Relaxed point defects in FeRu2Sn (Fm-3m)

Each is one defect in a periodic cell, named by the atoms that it adds and removes. Nearby atoms may have rearranged, and its site needn't be the most stable one. Unless it was free, the lattice is the bulk crystal's, which may come from another functional.

One interstitial H atom (Fe8HRu16Sn8, net moment 35.1 μB), relaxed in r2SCAN with the lattice free:
33
Lattice="-0.0036 -6.188 -6.2055 -6.2055 -6.188 -0.0036 -0.0036 6.188 -6.2055" pbc="T T T"
Ru -4.695 -4.628 -10.862
Ru -1.593 -1.544 -10.855
Sn -3.147 -6.169 -9.292
Fe -3.14 -3.082 -9.306
Sn -0.042 -3.061 -9.304
Fe -0.037 0.019 -9.299
Ru -4.691 -7.723 -7.751
Ru -4.691 -4.616 -7.751
Ru -1.588 -4.618 -7.753
Ru -4.695 -1.561 -7.755
Ru -1.596 -1.523 -7.752
Ru -1.596 1.56 -7.752
H -4.281 0.019 -7.341
Sn -3.136 -9.262 -6.196
Fe -3.145 -6.169 -6.205
Sn -0.084 -6.169 -6.177
Sn -3.136 -3.077 -6.196
Fe -0.04 -3.069 -6.196
Sn -0.026 0.019 -6.204
Fe -0.04 3.106 -6.196
Fe -3.037 0.019 -6.097
Ru -4.691 -1.523 -4.656
Ru -4.693 -7.72 -4.648
Ru -4.693 -4.618 -4.648
Ru -1.589 -4.607 -4.65
Ru -1.577 -1.529 -4.637
Ru -1.577 1.566 -4.637
Sn -3.117 -6.169 -3.144
Fe -3.136 -3.069 -3.101
Sn -0.039 -3.09 -3.099
Fe -0.048 0.019 -3.108
Ru -4.692 -4.589 -1.55
Ru -1.585 -1.532 -1.548
